Relaxed point defects in In6WO12 (R-3)

Each is one defect in a periodic cell, named by the atoms that it adds and removes. Nearby atoms may have rearranged, and its site needn't be the most stable one. Unless it was free, the lattice is the bulk crystal's, which may come from another functional.

One interstitial O atom (In24O49W4, charge -2), loosely relaxed in r2SCAN:
77
Lattice="-4.7587 -8.2424 0 4.7587 -8.2424 0 0 -5.4949 11.9346" pbc="T T T"
In 0.837 -13.035 0.204
In -2.191 -10.69 0.205
In 1.352 -9.241 0.208
O -1.192 -12.656 0.533
O 2.043 -11.187 0.536
O -0.85 -9.122 0.536
O 0.922 -15.167 1.028
O -4.081 -9.703 1.028
O 3.156 -8.107 1.029
O -1.043 -6.699 2.039
O 1.564 -5.792 2.035
O -0.519 -3.991 2.041
O 0.753 -12.764 2.362
O -1.913 -10.754 2.363
O 1.16 -9.454 2.368
In -1.43 -12.757 2.806
In 2.244 -11.344 2.813
In -0.815 -8.869 2.81
In 1.356 -14.688 3.126
In -3.88 -10.314 3.13
In 2.527 -7.968 3.129
W -0.001 -5.492 3.302
O -0.827 -14.704 3.513
O 3.632 -9.848 3.513
O -2.804 -8.416 3.514
O 0.569 -7.321 3.884
O -1.87 -5.067 3.881
O 1.308 -4.095 3.885
O -0.754 -12.364 4.872
O 1.573 -10.959 4.877
O -0.811 -9.642 4.879
O -0.005 -5.491 5.242
O 1.214 -14.884 5.425
O -3.976 -10.099 5.425
O 2.765 -7.992 5.425
In -0.767 -14.405 5.754
In 3.341 -9.947 5.759
In -2.577 -8.616 5.757
W -0.001 -10.99 5.951
In 2.682 -13.519 6.141
In -3.539 -12.052 6.142
In 0.85 -7.398 6.139
O -2.566 -13.849 6.632
O 3.758 -11.781 6.638
O -1.193 -7.335 6.632
O 0.734 -12.443 7.007
O -1.618 -10.907 7.01
O 0.891 -9.632 7.009
O -1.071 -17.668 7.926
O 1.565 -16.822 7.927
O -0.487 -14.966 7.923
O 2.796 -13.609 8.407
O -3.663 -12.107 8.407
O 0.871 -7.261 8.401
In -2.498 -14.011 8.792
In 3.867 -11.645 8.795
In -1.365 -7.319 8.79
W 0 -16.484 8.958
In 0.873 -13.059 9.107
In -2.23 -10.71 9.107
In 1.359 -9.198 9.106
O -1.115 -12.609 9.516
O 1.96 -11.145 9.519
O -0.845 -9.215 9.519
O 0.572 -18.014 10.03
O -1.608 -16.218 10.032
O 1.028 -15.228 10.037
O -3.151 -13.829 10.866
O 4.032 -12.298 10.87
O -0.88 -6.841 10.863
O 0.853 -12.817 11.372
O -2.007 -10.816 11.373
O 1.155 -9.339 11.374
In -1.333 -12.706 11.809
In 2.15 -11.285 11.809
In -0.819 -8.978 11.809
W -0.001 -5.496 11.904

One interstitial O atom (In24O49W4), loosely relaxed in r2SCAN:
77
Lattice="-4.7587 -8.2424 0 4.7587 -8.2424 0 0 -5.4949 11.9346" pbc="T T T"
In 0.874 -13.022 0.191
In -2.227 -10.689 0.196
In 1.327 -9.189 0.201
O -1.136 -12.639 0.519
O 1.985 -11.119 0.555
O -0.863 -9.171 0.565
O 0.933 -15.146 1.022
O 3.124 -8.04 1.04
O -4.165 -9.682 1.079
O -0.976 -6.773 1.925
O 1.565 -5.605 1.919
O -0.681 -3.989 1.913
O 0.839 -12.769 2.417
O -2.065 -10.853 2.373
O 1.118 -9.343 2.449
In -1.37 -12.775 2.727
In 2.192 -11.25 2.801
In -0.897 -8.937 2.775
W -0.041 -5.441 2.956
In 1.332 -14.69 3.143
In -3.91 -10.28 3.205
In 2.527 -7.959 3.198
O -0.873 -14.672 3.505
O -2.815 -8.388 3.462
O 3.594 -9.879 3.565
O 0.615 -6.979 3.991
O -1.649 -5.279 4.018
O 0.879 -4.2 4.091
O -0.927 -12.349 4.819
O -1.023 -9.789 4.757
O 1.553 -11.11 4.938
O 1.152 -14.881 5.356
O -3.946 -9.999 5.434
O 2.763 -8.007 5.446
In -2.534 -8.49 5.721
In -0.801 -14.404 5.799
In 3.363 -9.971 5.812
W -0.096 -11.075 5.889
In 2.486 -13.426 6.143
In 0.885 -7.214 6.087
In -3.469 -11.876 6.21
O -2.694 -13.767 6.533
O 3.869 -11.913 6.516
O 0.421 -9.274 6.523
O -1.149 -7.047 6.464
O 0.532 -12.674 6.932
O -1.569 -10.943 7.088
O 1.325 -10.079 7.29
O -0.807 -17.823 7.906
O 1.642 -16.593 7.878
O -0.718 -15.07 7.906
O 0.887 -7.292 8.349
O 2.755 -13.552 8.39
O -3.641 -12.084 8.434
In -1.323 -7.253 8.7
In -2.535 -13.996 8.776
In 3.873 -11.675 8.759
W 0.037 -16.473 8.949
In 0.856 -13.019 9.129
In -2.206 -10.702 9.173
In 1.37 -9.153 9.281
O -1.139 -12.618 9.516
O -0.829 -9.164 9.481
O 1.994 -11.145 9.554
O 0.729 -17.907 10.034
O -1.583 -16.363 10.033
O 0.926 -15.137 10.01
O -0.919 -6.789 10.834
O -3.133 -13.931 10.896
O 4.107 -12.278 10.855
O 0.832 -12.78 11.392
O -1.968 -10.799 11.394
O 1.116 -9.333 11.442
In -1.36 -12.753 11.746
In -0.885 -8.886 11.725
In 2.219 -11.29 11.755
W 4.745 -13.728 11.931

One interstitial O atom (In24O49W4, charge +2), loosely relaxed in r2SCAN:
77
Lattice="-4.7587 -8.2424 0 4.7587 -8.2424 0 0 -5.4949 11.9346" pbc="T T T"
W -4.719 -8.254 0.001
In 0.829 -13.085 0.16
In -2.18 -10.687 0.289
In 1.349 -9.143 0.274
O -1.149 -12.618 0.516
O 1.912 -11.143 0.508
O -0.846 -9.146 0.566
O 3.13 -8.048 1.02
O 0.937 -15.176 1.069
O -4.055 -9.648 1.109
O -0.977 -6.783 1.892
O 1.607 -5.677 1.933
O -0.711 -4.062 1.882
O 0.838 -12.816 2.41
O -1.923 -10.818 2.493
O 1.142 -9.347 2.451
In -1.363 -12.821 2.683
In 2.175 -11.278 2.707
In -0.819 -8.863 2.832
W -0.054 -5.482 2.957
In 2.548 -7.921 3.107
In 1.361 -14.714 3.181
In -3.838 -10.288 3.2
O 3.639 -9.944 3.432
O -0.827 -14.667 3.53
O -2.702 -8.401 3.606
O 0.596 -6.998 3.98
O 0.899 -4.192 4.021
O -1.61 -5.339 4.057
O -1.079 -12.318 4.846
O 1.516 -11.208 4.843
O -0.488 -9.428 5.083
O 2.758 -8.125 5.26
O 1.124 -14.846 5.442
O -3.877 -10.082 5.423
In 3.376 -10.118 5.546
In -0.889 -14.619 5.761
W -0.122 -11.169 5.812
In -2.541 -8.528 5.821
In -3.517 -12.035 6.132
In 0.818 -7.57 6.052
In 2.526 -13.472 6.182
O -2.754 -13.952 6.476
O 3.847 -11.918 6.522
O -1.151 -7.109 6.546
O 0.674 -12.369 7.01
O -1.488 -10.776 7.044
O 1.507 -9.602 7.008
O -0.956 -17.746 7.741
O 2.522 -8.827 7.726
O 1.591 -16.636 7.919
O -0.628 -15.017 7.929
O -3.633 -12.084 8.318
O 2.707 -13.527 8.432
O 0.788 -7.26 8.428
In -2.566 -14.006 8.71
In 3.892 -11.681 8.803
In -1.336 -7.21 8.766
W 0.113 -16.322 9.1
In -2.241 -10.702 9.116
In 0.858 -12.859 9.153
In 1.238 -9.084 9.447
O -1.164 -12.619 9.462
O 2.006 -11.038 9.539
O -0.9 -9.162 9.516
O 0.584 -18.009 9.897
O -1.505 -16.304 10.073
O 1.053 -15.146 10.09
O -3.159 -13.885 10.844
O 4.121 -12.249 10.887
O -0.907 -6.813 10.899
O -2.042 -10.823 11.334
O 0.822 -12.763 11.353
O 1.107 -9.291 11.532
In -1.374 -12.754 11.721
In -0.944 -8.933 11.749
In 2.228 -11.298 11.766

One interstitial O atom (In24O49W4, charge +4), loosely relaxed in r2SCAN:
77
Lattice="-4.7587 -8.2424 0 4.7587 -8.2424 0 0 -5.4949 11.9346" pbc="T T T"
In 0.848 -13.062 0.12
In 1.372 -9.205 0.14
In -2.287 -10.756 0.345
O 1.954 -11.159 0.475
O -0.883 -9.208 0.518
O -1.135 -12.64 0.566
O 3.179 -7.897 1.031
O -3.726 -6.942 0.994
O -4.126 -9.671 1.081
O -0.979 -6.79 1.916
O -0.719 -4.094 1.925
O 1.656 -5.637 2.038
O 1.209 -9.308 2.35
O 0.915 -12.789 2.383
O -1.996 -10.84 2.504
In 2.228 -11.212 2.704
In -0.797 -8.909 2.717
In -1.222 -12.766 2.801
In 1.514 -14.721 2.995
W 0.033 -5.477 3.001
In 2.602 -7.909 3.149
In -3.885 -10.231 3.194
O 3.629 -9.858 3.521
O -0.65 -14.692 3.622
O -2.681 -8.382 3.59
O 0.637 -7.02 4.01
O -1.661 -5.493 4.111
O 0.75 -4.185 4.108
O -0.459 -9.631 4.78
O 1.657 -11.243 4.874
O -1.058 -12.308 4.958
O -3.858 -10.029 5.382
O 2.754 -8.068 5.387
In 3.509 -9.957 5.74
In -2.227 -8.81 5.694
O 1.078 -15.164 5.813
In -0.975 -14.378 5.777
W 0.138 -11.057 5.907
In 2.735 -13.441 6.155
In -3.349 -11.918 6.156
In 0.891 -7.569 6.154
O -2.877 -13.897 6.512
O 3.955 -11.837 6.529
O -1.112 -7.224 6.535
O 0.651 -12.646 6.916
O -1.613 -10.68 6.956
O 0.925 -9.83 7.071
O 1.263 -15.155 7.237
O 1.457 -16.441 7.683
O -0.981 -17.753 7.904
O -0.924 -15.124 7.914
O 2.873 -13.511 8.388
O -3.593 -12.055 8.38
O 0.915 -7.372 8.395
In -2.62 -13.958 8.731
In 3.931 -11.615 8.753
In -1.2 -7.167 8.806
W -0.249 -16.469 9.125
In 0.915 -12.999 9.125
In -2.129 -10.744 9.112
In 1.251 -9.277 9.2
O -1.11 -12.643 9.453
O 2.016 -11.155 9.53
O -0.915 -9.111 9.491
O 0.752 -17.864 9.85
O 0.859 -15.134 9.883
O -1.676 -16.421 10.186
O -3.204 -13.934 10.812
O -0.553 -20.408 10.873
O 3.72 -14.982 10.918
O -2.009 -10.846 11.321
O 0.855 -12.808 11.364
O 1.091 -9.391 11.434
In -1.354 -12.783 11.712
In -0.908 -8.971 11.731
In 2.237 -11.317 11.792
W -4.743 -13.714 11.911

One interstitial O atom (In24O49W4, charge -1, atomic moments summing to 0.9 μB), loosely relaxed in r2SCAN:
77
Lattice="-4.7587 -8.2424 0 4.7587 -8.2424 0 0 -5.4949 11.9346" pbc="T T T"
In 0.842 -13.045 0.202
In -2.207 -10.692 0.203
In 1.344 -9.247 0.227
O -1.186 -12.647 0.537
O 2.045 -11.19 0.55
O -0.861 -9.141 0.572
O 0.935 -15.18 1.039
O -4.11 -9.723 1.041
O 3.155 -8.111 1.059
O -0.971 -6.72 1.964
O 1.554 -5.728 1.99
O -0.554 -4.003 2.039
O 0.75 -12.774 2.371
O -1.948 -10.772 2.392
O 1.156 -9.49 2.391
In -1.395 -12.751 2.808
In 2.225 -11.369 2.837
In -0.807 -8.891 2.835
W -0.008 -5.518 3.109
In 1.28 -14.706 3.151
In -3.879 -10.261 3.158
In 2.522 -8.029 3.168
O -0.887 -14.709 3.514
O 3.629 -9.894 3.539
O -2.782 -8.397 3.517
O -3.407 -12.32 3.897
O 0.543 -7.349 3.888
O -1.888 -5.214 3.887
O -0.748 -12.368 4.891
O 1.601 -11.016 4.918
O -0.819 -9.645 4.911
O 0.126 -5.317 5.015
O 1.155 -14.88 5.442
O -3.95 -10.061 5.441
O 2.779 -8.021 5.433
In -0.816 -14.414 5.772
In 3.366 -9.971 5.787
In -2.568 -8.547 5.762
W -0.002 -10.992 5.976
In 2.597 -13.455 6.114
In 0.87 -7.419 6.109
In -3.472 -11.971 6.21
O -1.157 -7.18 6.523
O -2.633 -13.854 6.615
O 3.814 -11.832 6.622
O 0.727 -12.431 7.043
O -1.611 -10.92 7.049
O 0.886 -9.623 7.008
O -1.012 -17.718 7.927
O 1.604 -16.722 7.918
O -0.546 -14.983 7.925
O 2.778 -13.602 8.406
O -3.651 -12.105 8.442
O 0.863 -7.272 8.381
In -1.337 -7.296 8.739
In -2.514 -14.022 8.794
In 3.869 -11.665 8.793
W 0.009 -16.479 8.966
In 0.871 -13.068 9.136
In -2.217 -10.714 9.149
In 1.362 -9.197 9.113
O -1.122 -12.628 9.525
O 1.964 -11.146 9.517
O -0.844 -9.194 9.505
O 0.62 -17.987 10.027
O -1.618 -16.261 10.022
O 0.966 -15.214 10.06
O -0.904 -6.813 10.849
O -3.155 -13.87 10.883
O 4.051 -12.283 10.887
O 0.861 -12.821 11.392
O -1.991 -10.822 11.39
O 1.14 -9.342 11.384
In -1.344 -12.743 11.771
In 2.169 -11.276 11.768
In -0.836 -8.948 11.77
W 4.744 -13.745 11.917

One interstitial O atom (In24O49W4, charge +1, atomic moments summing to 0.9 μB), loosely relaxed in r2SCAN:
77
Lattice="-4.7587 -8.2424 0 4.7587 -8.2424 0 0 -5.4949 11.9346" pbc="T T T"
W -4.73 -8.249 0.004
In 0.853 -13.062 0.199
In -2.199 -10.698 0.209
In 1.371 -9.103 0.298
O -1.133 -12.599 0.546
O 1.975 -11.101 0.531
O -0.847 -9.164 0.53
O 0.958 -15.18 1.062
O -4.098 -9.699 1.059
O 3.159 -8.05 1.053
O -0.933 -6.808 1.927
O -0.685 -4.055 1.883
O 1.613 -5.638 1.951
O 0.832 -12.795 2.418
O -1.989 -10.812 2.417
O 1.115 -9.305 2.455
In 2.165 -11.259 2.716
In -1.361 -12.756 2.795
In -0.895 -8.905 2.778
W -0.029 -5.475 2.982
In 1.333 -14.697 3.184
In -3.878 -10.283 3.167
In 2.515 -7.904 3.16
O 3.606 -9.898 3.402
O -0.853 -14.672 3.538
O -2.797 -8.393 3.533
O -1.63 -5.323 4.039
O 0.877 -4.145 4.04
O 0.647 -6.929 4.055
O -1.021 -12.312 4.915
O 1.527 -11.121 4.868
O -0.737 -9.54 4.859
O 1.115 -14.845 5.427
O -3.965 -10.029 5.399
O 2.749 -8.121 5.374
In 3.379 -10.158 5.499
In -0.884 -14.442 5.762
In -2.583 -8.518 5.777
W -0.077 -10.964 5.948
In -3.422 -11.968 6.149
In 0.855 -7.543 6.148
In 2.51 -13.465 6.163
O -2.772 -13.922 6.523
O 3.889 -11.949 6.529
O -1.151 -7.132 6.51
O 0.651 -12.412 7.011
O -1.722 -10.847 6.996
O 0.641 -9.638 7.054
O 2.93 -9.408 7.508
O 1.606 -16.555 7.928
O -0.636 -15.043 7.923
O -0.591 -17.886 7.985
O 2.712 -13.595 8.411
O -3.619 -12.127 8.419
O 0.86 -7.279 8.408
In -2.524 -14.008 8.739
In -1.297 -7.263 8.726
In 3.911 -11.856 8.795
W 0.154 -16.271 9.149
In 0.865 -12.878 9.139
In -2.227 -10.706 9.134
In 1.295 -9.18 9.182
O -1.139 -12.609 9.492
O 2.06 -11.094 9.479
O -0.876 -9.174 9.519
O 0.756 -17.851 10.034
O -1.526 -16.351 9.995
O 1.017 -15.022 10.128
O -0.911 -6.761 10.847
O -3.138 -13.898 10.869
O 4.126 -12.223 10.906
O 0.843 -12.711 11.385
O -2.009 -10.816 11.378
O 1.138 -9.3 11.374
In -1.358 -12.744 11.745
In -0.887 -8.923 11.73
In 2.234 -11.234 11.761

One interstitial O atom (In24O49W4, charge +3, atomic moments summing to 0.9 μB), loosely relaxed in r2SCAN:
77
Lattice="-4.7587 -8.2424 0 4.7587 -8.2424 0 0 -5.4949 11.9346" pbc="T T T"
In 0.858 -13.067 0.155
In 1.374 -9.202 0.154
In -2.302 -10.739 0.345
O 1.962 -11.154 0.474
O -0.88 -9.206 0.52
O -1.135 -12.633 0.558
O 3.19 -7.918 1.043
O -3.73 -6.93 0.992
O -4.121 -9.658 1.081
O -0.989 -6.789 1.929
O -0.716 -4.07 1.94
O 1.643 -5.632 1.997
O 0.903 -12.785 2.393
O 1.199 -9.315 2.354
O -2.012 -10.849 2.492
In 2.229 -11.222 2.708
In -0.809 -8.907 2.711
In -1.228 -12.766 2.796
In 1.526 -14.725 2.991
W 0.046 -5.482 2.991
In -3.897 -10.242 3.197
In 2.596 -7.924 3.155
O 3.617 -9.861 3.532
O -0.665 -14.703 3.607
O -2.687 -8.391 3.598
O 0.67 -6.985 4.02
O -1.676 -5.482 4.11
O 0.78 -4.192 4.101
O -0.441 -9.617 4.781
O -1.05 -12.31 4.949
O 1.651 -11.248 4.862
O -3.863 -10.037 5.381
O 2.747 -8.07 5.401
In -0.998 -14.366 5.732
In 3.513 -9.95 5.749
In -2.217 -8.831 5.689
O 1.044 -15.206 5.838
W 0.155 -11.057 5.917
In 2.722 -13.434 6.141
In 0.877 -7.56 6.141
In -3.353 -11.914 6.157
O -2.877 -13.893 6.524
O 3.945 -11.832 6.533
O -1.126 -7.232 6.546
O 0.663 -12.64 6.917
O -1.601 -10.671 6.944
O 0.959 -9.83 7.062
O 1.192 -15.204 7.25
O 1.445 -16.489 7.682
O -0.973 -17.742 7.917
O -0.887 -15.094 7.893
O 2.867 -13.521 8.367
O -3.591 -12.037 8.386
O 0.939 -7.367 8.396
In -2.605 -13.94 8.736
In 3.925 -11.634 8.753
In -1.165 -7.149 8.809
W -0.238 -16.501 9.15
In 0.919 -13.009 9.125
In -2.116 -10.751 9.113
In 1.24 -9.284 9.189
O -1.094 -12.632 9.459
O 2.003 -11.16 9.507
O -0.918 -9.109 9.475
O 0.741 -17.87 9.909
O 0.854 -15.132 9.87
O -1.693 -16.386 10.175
O -3.195 -13.919 10.819
O -0.579 -20.421 10.864
O 3.736 -14.986 10.913
O -2.007 -10.84 11.321
O 0.872 -12.81 11.366
O 1.092 -9.384 11.416
In -1.346 -12.773 11.726
In -0.903 -8.971 11.739
In 2.25 -11.312 11.775
W -4.745 -13.705 11.913

One interstitial O atom (In24O49W4, charge +3, atomic moments summing to 0.9 μB), loosely relaxed in HSE06:
77
Lattice="-4.7587 -8.2424 0 4.7587 -8.2424 0 0 -5.4949 11.9346" pbc="T T T"
In 0.882 -13.066 0.182
In 1.347 -9.204 0.173
In -2.286 -10.753 0.346
O 1.969 -11.144 0.469
O -0.887 -9.208 0.528
O -1.121 -12.643 0.551
O 0.996 -15.156 0.982
O 3.192 -7.973 1.038
O -4.082 -9.644 1.075
O -0.99 -6.803 1.944
O -0.742 -4.087 1.936
O 1.614 -5.596 1.977
O 0.918 -12.785 2.392
O 1.19 -9.318 2.367
O -2.005 -10.859 2.497
In 2.239 -11.22 2.705
In -0.818 -8.913 2.729
In -1.206 -12.764 2.79
In 1.547 -14.728 2.972
W 0.05 -5.478 2.988
In -3.881 -10.226 3.194
In 2.605 -7.951 3.151
O 3.633 -9.866 3.527
O -0.682 -14.704 3.57
O -2.698 -8.387 3.605
O 0.694 -6.966 4.013
O -1.679 -5.497 4.116
O 0.744 -4.193 4.11
O 1.625 -11.197 4.848
O -0.493 -9.617 4.794
O -1.02 -12.33 4.953
O -3.864 -10.036 5.383
O 2.74 -8.083 5.394
In -1.016 -14.379 5.683
In 3.532 -9.948 5.747
In -2.242 -8.812 5.713
O 1.021 -15.155 5.9
W 0.153 -11.046 5.919
In 2.73 -13.446 6.147
In 0.874 -7.544 6.132
In -3.36 -11.915 6.164
O -2.865 -13.891 6.53
O 3.934 -11.831 6.537
O -1.124 -7.219 6.544
O 0.702 -12.576 6.935
O -1.625 -10.696 6.938
O 0.907 -9.803 7.064
O 1.15 -15.158 7.276
O 1.436 -16.427 7.69
O -0.872 -15.121 7.846
O -0.964 -17.749 7.925
O 2.869 -13.531 8.38
O -3.595 -12.028 8.393
O 0.948 -7.364 8.389
In -2.617 -13.932 8.74
In 3.916 -11.659 8.751
In -1.161 -7.161 8.8
In 0.933 -13.007 9.135
In -2.085 -10.777 9.108
W -0.202 -16.549 9.158
In 1.239 -9.279 9.187
O -1.087 -12.659 9.454
O 2.008 -11.149 9.509
O -0.913 -9.12 9.472
O 0.761 -17.88 9.93
O 0.819 -15.129 9.86
O -1.664 -16.393 10.159
O -3.199 -13.88 10.814
O 4.132 -12.219 10.861
O -0.973 -6.774 10.901
O -1.993 -10.848 11.318
O 0.876 -12.815 11.369
O 1.1 -9.373 11.412
In -1.34 -12.779 11.73
In -0.899 -8.982 11.734
In 2.246 -11.302 11.76
W -4.751 -13.715 11.908

One interstitial O atom (In24O49W4, charge +2), loosely relaxed in HSE06:
77
Lattice="-4.7587 -8.2424 0 4.7587 -8.2424 0 0 -5.4949 11.9346" pbc="T T T"
W -4.719 -8.253 0.002
In 0.833 -13.076 0.166
In -2.173 -10.694 0.292
In 1.343 -9.142 0.279
O -1.145 -12.619 0.509
O 1.914 -11.139 0.51
O -0.855 -9.144 0.567
O 3.124 -8.072 1.022
O 0.906 -15.161 1.07
O -4.034 -9.623 1.112
O -0.953 -6.798 1.891
O 1.603 -5.643 1.93
O -0.739 -4.083 1.881
O 0.84 -12.817 2.41
O -1.93 -10.824 2.491
O 1.134 -9.345 2.456
In -1.361 -12.823 2.678
In 2.162 -11.27 2.707
In -0.829 -8.869 2.824
W -0.058 -5.484 2.956
In 2.55 -7.929 3.11
In 1.346 -14.716 3.186
In -3.837 -10.281 3.204
O 3.639 -9.946 3.428
O -0.84 -14.666 3.538
O -2.706 -8.398 3.607
O 0.624 -6.984 3.977
O 0.864 -4.18 4.017
O -1.613 -5.373 4.056
O -1.075 -12.315 4.839
O 1.512 -11.183 4.845
O -0.5 -9.436 5.088
O 2.761 -8.13 5.265
O 1.117 -14.847 5.447
O -3.873 -10.087 5.423
In 3.38 -10.12 5.542
In -0.894 -14.64 5.769
W -0.129 -11.17 5.806
In -2.549 -8.521 5.822
In -3.535 -12.045 6.127
In 0.823 -7.573 6.053
In 2.53 -13.482 6.183
O -2.752 -13.95 6.477
O 3.842 -11.923 6.52
O -1.148 -7.118 6.547
O 0.691 -12.358 7
O 1.548 -9.571 7.003
O -1.467 -10.788 7.051
O -0.964 -17.751 7.729
O 2.547 -8.841 7.734
O 1.586 -16.621 7.921
O -0.633 -15.023 7.938
O -3.633 -12.081 8.318
O 2.705 -13.532 8.433
O 0.799 -7.264 8.434
In -2.566 -13.996 8.707
In 3.891 -11.689 8.802
In -1.323 -7.209 8.768
W 0.121 -16.323 9.104
In 0.861 -12.834 9.141
In -2.235 -10.707 9.117
In 1.244 -9.075 9.45
O -1.157 -12.62 9.46
O 2.005 -11.027 9.538
O -0.899 -9.159 9.52
O 0.599 -18.008 9.886
O -1.494 -16.327 10.073
O 1.04 -15.153 10.1
O -3.165 -13.852 10.845
O 4.089 -12.264 10.887
O -0.879 -6.825 10.905
O 0.829 -12.765 11.345
O -2.045 -10.828 11.335
O 1.106 -9.285 11.532
In -1.362 -12.751 11.716
In -0.947 -8.942 11.744
In 2.22 -11.289 11.762

One interstitial O atom (In24O49W4, charge +1, atomic moments summing to 0.9 μB), loosely relaxed in HSE06:
77
Lattice="-4.7587 -8.2424 0 4.7587 -8.2424 0 0 -5.4949 11.9346" pbc="T T T"
W -4.723 -8.256 0.004
In 0.862 -13.048 0.203
In -2.191 -10.71 0.216
In 1.36 -9.097 0.306
O -1.128 -12.601 0.545
O 1.973 -11.093 0.526
O -0.858 -9.16 0.534
O 3.162 -8.083 1.049
O 0.932 -15.169 1.056
O -4.071 -9.68 1.063
O -0.911 -6.818 1.928
O -0.716 -4.081 1.877
O 1.608 -5.605 1.953
O 0.837 -12.793 2.416
O -1.991 -10.817 2.423
O 1.107 -9.303 2.462
In 2.156 -11.248 2.709
In -1.354 -12.755 2.798
In -0.904 -8.909 2.776
W -0.032 -5.473 2.978
In 1.323 -14.694 3.185
In -3.872 -10.273 3.176
In 2.521 -7.913 3.161
O 3.611 -9.902 3.392
O -0.855 -14.671 3.533
O -2.798 -8.384 3.533
O 0.664 -6.91 4.047
O -1.631 -5.348 4.039
O 0.844 -4.132 4.04
O -1.006 -12.325 4.926
O 1.517 -11.099 4.86
O -0.763 -9.56 4.862
O 1.107 -14.842 5.432
O -3.963 -10.027 5.402
O 2.739 -8.13 5.357
In 3.374 -10.158 5.487
In -0.895 -14.459 5.754
In -2.592 -8.505 5.769
W -0.081 -10.965 5.95
In -3.434 -11.97 6.149
In 0.858 -7.54 6.145
In 2.515 -13.469 6.162
O -2.772 -13.923 6.522
O 3.876 -11.939 6.533
O -1.147 -7.14 6.506
O 0.677 -12.393 7.008
O -1.719 -10.877 7
O 0.624 -9.641 7.054
O 2.973 -9.415 7.53
O 1.599 -16.528 7.934
O -0.65 -15.055 7.929
O -0.572 -17.87 7.979
O 2.705 -13.611 8.407
O -3.625 -12.127 8.417
O 0.873 -7.287 8.403
In -2.524 -14.005 8.736
In -1.282 -7.268 8.721
In 3.908 -11.896 8.803
In 0.872 -12.859 9.139
In -2.228 -10.714 9.138
W 0.167 -16.258 9.163
In 1.285 -9.181 9.189
O -1.133 -12.613 9.49
O 2.071 -11.087 9.475
O -0.879 -9.178 9.512
O 0.777 -17.831 10.032
O -1.514 -16.368 9.998
O 1.003 -15.005 10.138
O -0.867 -6.778 10.844
O -3.143 -13.863 10.865
O 4.096 -12.243 10.91
O 0.847 -12.705 11.386
O -2.011 -10.819 11.376
O 1.135 -9.299 11.378
In -1.348 -12.739 11.74
In -0.896 -8.929 11.725
In 2.232 -11.227 11.759

One interstitial O atom (In24O49W4), loosely relaxed in HSE06:
77
Lattice="-4.7587 -8.2424 0 4.7587 -8.2424 0 0 -5.4949 11.9346" pbc="T T T"
In 0.878 -13.017 0.192
In -2.222 -10.696 0.201
In 1.323 -9.188 0.203
O -1.136 -12.649 0.521
O 1.989 -11.115 0.556
O -0.867 -9.172 0.566
O 0.915 -15.141 1.023
O 3.129 -8.062 1.043
O -4.152 -9.669 1.078
O -0.954 -6.775 1.924
O 1.558 -5.59 1.913
O -0.693 -4.001 1.912
O 0.844 -12.767 2.417
O -2.07 -10.86 2.372
O 1.116 -9.335 2.45
In -1.369 -12.78 2.722
In 2.19 -11.243 2.795
In -0.903 -8.944 2.769
W -0.041 -5.439 2.957
In 1.322 -14.692 3.145
In -3.908 -10.268 3.204
In 2.534 -7.96 3.202
O -0.877 -14.667 3.509
O -2.807 -8.383 3.462
O 3.592 -9.886 3.568
O 0.635 -6.961 3.992
O -1.647 -5.297 4.018
O 0.866 -4.19 4.086
O -0.919 -12.344 4.819
O -1.025 -9.789 4.755
O 1.547 -11.096 4.94
O 1.145 -14.875 5.355
O -3.934 -10.005 5.432
O 2.767 -8.018 5.444
In -2.538 -8.483 5.717
In -0.807 -14.409 5.803
In 3.377 -9.972 5.814
W -0.098 -11.071 5.888
In 2.492 -13.438 6.147
In 0.89 -7.217 6.086
In -3.48 -11.884 6.209
O -2.695 -13.766 6.531
O 3.858 -11.912 6.52
O 0.418 -9.275 6.522
O -1.149 -7.054 6.466
O 0.54 -12.668 6.925
O -1.561 -10.943 7.091
O 1.309 -10.078 7.286
O -0.799 -17.828 7.913
O 1.639 -16.575 7.879
O -0.729 -15.079 7.909
O 2.749 -13.556 8.392
O -3.637 -12.072 8.427
O 0.892 -7.294 8.351
In -1.316 -7.251 8.7
In -2.545 -13.99 8.775
In 3.872 -11.688 8.759
W 0.039 -16.473 8.95
In 0.861 -13.014 9.13
In -2.201 -10.707 9.181
In 1.365 -9.152 9.283
O -1.136 -12.626 9.517
O -0.834 -9.163 9.482
O 1.997 -11.142 9.553
O 0.74 -17.897 10.036
O -1.581 -16.379 10.035
O 0.91 -15.134 10.012
O -0.902 -6.796 10.835
O -3.138 -13.909 10.894
O 4.095 -12.291 10.856
O 0.836 -12.784 11.389
O -1.973 -10.804 11.394
O 1.115 -9.323 11.435
In -1.354 -12.754 11.747
In 2.214 -11.286 11.748
In -0.89 -8.893 11.724
W 4.744 -13.729 11.931
